Relaxed structures: Fm-3m TaC(100) on I4/m Nb5Te4(110)

10 cells of TaC(100) on 4 of Nb5Te4(110), with [01-3] along [001]; the film is strained by +4.6% and +3.8% in the plane and −1.1% along its normal. The learned potential PET-MAD placed the film on the substrate, for up to three pairs of terminations. DFT then relaxed up to 6 Å on each side of the interface, with the rest of the substrate held and the rest of the film rigid, and the same atoms of each slab alone.

The strained slab of Fm-3m TaC(100) alone (60 C and 60 Ta atoms), relaxed in r2SCAN+rVV10:
120
Lattice="-7.3693 0 0 0 -14.6179 0 0 0 25.6" pbc="T T F"
C -3.813 -13.911 7.268
C -6.761 -12.449 7.268
C -2.34 -10.987 7.268
C -5.287 -9.525 7.268
C -0.866 -8.063 7.268
C -3.813 -6.601 7.268
C -6.761 -5.14 7.268
C -2.34 -3.678 7.268
C -5.287 -2.216 7.268
C -0.866 -0.754 7.268
Ta -1.602 -13.179 7.432
Ta -4.55 -11.717 7.432
Ta -0.128 -10.256 7.432
Ta -3.076 -8.794 7.432
Ta -6.024 -7.332 7.432
Ta -1.602 -5.87 7.432
Ta -4.55 -4.408 7.432
Ta -0.128 -2.947 7.432
Ta -3.076 -1.485 7.432
Ta -6.024 -0.023 7.432
Ta -3.813 -13.91 9.529
C -1.602 -13.179 9.476
Ta -6.761 -12.448 9.529
C -4.55 -11.718 9.476
Ta -2.339 -10.987 9.529
C -0.129 -10.256 9.476
Ta -5.287 -9.525 9.529
C -3.076 -8.794 9.476
Ta -0.865 -8.063 9.529
C -6.024 -7.332 9.476
Ta -3.813 -6.601 9.529
C -1.602 -5.87 9.476
Ta -6.761 -5.139 9.529
C -4.55 -4.409 9.476
Ta -2.339 -3.678 9.529
C -0.129 -2.947 9.476
Ta -5.287 -2.216 9.529
C -3.076 -1.485 9.476
Ta -0.866 -0.754 9.529
C -6.024 -0.023 9.476
C -3.813 -13.91 11.714
Ta -1.602 -13.179 11.68
C -6.761 -12.448 11.714
Ta -4.55 -11.717 11.68
C -2.339 -10.986 11.714
Ta -0.128 -10.255 11.68
C -5.287 -9.524 11.714
Ta -3.076 -8.793 11.68
C -0.865 -8.062 11.714
Ta -6.024 -7.332 11.68
C -3.813 -6.601 11.714
Ta -1.602 -5.87 11.68
C -6.761 -5.139 11.714
Ta -4.55 -4.408 11.68
C -2.339 -3.677 11.714
Ta -0.128 -2.946 11.68
C -5.287 -2.215 11.714
Ta -3.076 -1.484 11.68
C -0.865 -0.753 11.714
Ta -6.024 -0.023 11.68
Ta -3.813 -13.91 13.898
C -1.602 -13.179 13.898
Ta -6.761 -12.448 13.898
C -4.55 -11.718 13.898
Ta -2.339 -10.987 13.898
C -0.129 -10.256 13.898
Ta -5.287 -9.525 13.898
C -3.076 -8.794 13.898
Ta -0.865 -8.063 13.898
C -6.024 -7.332 13.898
Ta -3.813 -6.601 13.898
C -1.602 -5.87 13.898
Ta -6.761 -5.14 13.898
C -4.55 -4.409 13.898
Ta -2.339 -3.678 13.898
C -0.129 -2.947 13.898
Ta -5.287 -2.216 13.898
C -3.076 -1.485 13.898
Ta -0.865 -0.754 13.898
C -6.024 -0.023 13.898
C -3.812 -13.912 16.118
Ta -1.601 -13.179 16.054
C -6.76 -12.45 16.118
Ta -4.549 -11.718 16.054
C -2.338 -10.988 16.118
Ta -0.127 -10.256 16.054
C -5.286 -9.526 16.118
Ta -3.075 -8.794 16.054
C -0.865 -8.064 16.118
Ta -6.023 -7.332 16.054
C -3.812 -6.603 16.118
Ta -1.601 -5.87 16.054
C -6.76 -5.141 16.118
Ta -4.549 -4.409 16.054
C -2.338 -3.679 16.118
Ta -0.127 -2.947 16.054
C -5.286 -2.217 16.118
Ta -3.075 -1.485 16.054
C -0.865 -0.755 16.118
Ta -6.023 -0.023 16.054
Ta -3.811 -13.908 18.154
Ta -6.758 -12.446 18.154
Ta -2.337 -10.985 18.154
Ta -5.284 -9.523 18.154
Ta -0.863 -8.061 18.154
Ta -3.811 -6.599 18.154
Ta -6.758 -5.138 18.154
Ta -2.337 -3.676 18.154
Ta -5.284 -2.214 18.154
Ta -0.863 -0.752 18.154
C -1.599 -13.181 18.353
C -4.547 -11.719 18.353
C -0.126 -10.257 18.353
C -3.073 -8.795 18.353
C -6.021 -7.334 18.353
C -1.599 -5.872 18.353
C -4.547 -4.41 18.353
C -0.126 -2.948 18.353
C -3.073 -1.486 18.353
C -6.021 -0.025 18.353
